Relaxed structures from a DFT study of the aqueous cleavage of the Al-O bond of Al(OH)2(H2O)-OAl(OH)2(H2O) (a cluster model of Al2O3) by HBr; 3 further explicit waters, its parts already together

They can include metastable forms and fragments. Learned potentials proposed many of the starting structures.

The reactants' complex (2 Al, 1 Br, 15 H and 10 O atoms, singlet), relaxed in B3LYP-D4 in a continuum of water:
28
pbc="F F F"
O 1.845 -1.501 0.141
Al 1.188 -0.173 -1.131
O 2.47 -0.428 -2.284
O 0.321 1.059 -2.314
O -0.419 -1.069 -1.025
Al -1.509 -1.387 0.415
O 1.358 1.109 0.188
O -2.258 0.175 0.661
O -0.281 -1.797 1.629
Br 0.397 4.172 0.225
O -2.686 -2.622 0.088
O 0.946 0.392 2.635
O -1.746 2.089 -1.174
H 1.158 -1.755 0.833
H 3.165 -1.056 -2.048
H -0.523 1.498 -1.934
H 0.854 1.745 -2.746
H 1.234 0.86 1.171
H -3.004 0.273 1.267
H -0.914 -1.036 -1.861
H -0.424 -2.566 2.199
H 2.675 -1.309 0.608
H -2.389 -3.541 0.035
H -1.292 2.811 -0.684
H 0.333 1.005 3.069
H 0.413 -0.419 2.429
H -1.979 1.414 -0.479
H 1.067 2.058 0.086

The products' complex (2 Al, 1 Br, 15 H and 10 O atoms, singlet), relaxed in B3LYP-D4 in a continuum of water:
28
pbc="F F F"
O -1.188 0.032 -2.544
Al -0.528 1.202 -1.42
O -0.725 2.836 -1.975
O 1.135 0.726 -1.017
O -1.411 1.006 0.173
Al 0.239 -2.02 1.322
O -1.371 -1.322 1.277
O 1.283 -1.201 2.446
O 1.052 -1.739 -0.284
Br 0.147 -4.339 1.602
O -0.302 -2.469 -2.342
O -0.516 2.515 2.095
O 1.859 1.35 1.591
H -2.082 0.161 -2.889
H -0.402 3.558 -1.421
H 1.828 0.894 -1.672
H 1.185 -0.755 -0.543
H 1.681 1.213 0.631
H 1.057 -1.22 3.386
H 0.577 -2.132 -1.1
H -2.116 -1.86 0.973
H -1.144 1.644 0.915
H 0.215 -2.691 -3.132
H -0.675 -1.556 -2.509
H -0.484 3.46 1.88
H 0.419 2.184 1.991
H -1.438 0.074 0.594
H 1.703 0.45 1.972

An intermediate (2 Al, 1 Br, 15 H and 10 O atoms, singlet), relaxed in B3LYP-D4 in a continuum of water:
28
pbc="F F F"
O 0.574 -1.504 -1.848
Al -1.111 -1.182 -0.956
O -2.067 -1.865 -2.246
O -0.498 -2.159 0.536
O -0.522 0.497 -0.562
Al -0.224 1.195 1.207
O -2.739 -0.806 0.028
O -1.976 1.094 1.529
O 0.598 2.625 0.564
Br 0.15 2.119 3.718
O 0.748 -0.267 1.648
O 2.537 -0.627 -0.433
O 2.587 2.024 -1.149
H 0.74 -2.38 -2.23
H -1.604 -2.177 -3.034
H -1.177 -2.54 1.117
H 0.065 -1.503 1.116
H -3.52 -0.595 -0.508
H -2.249 1.214 2.449
H 0.138 0.846 -1.18
H 0.909 3.244 1.24
H 1.413 -1.213 -1.336
H 1.041 -0.311 2.57
H 1.848 2.312 -0.545
H 2.636 0.305 -0.751
H 2.022 -0.53 0.404
H 2.276 2.222 -2.046
H -2.595 -0.039 0.698
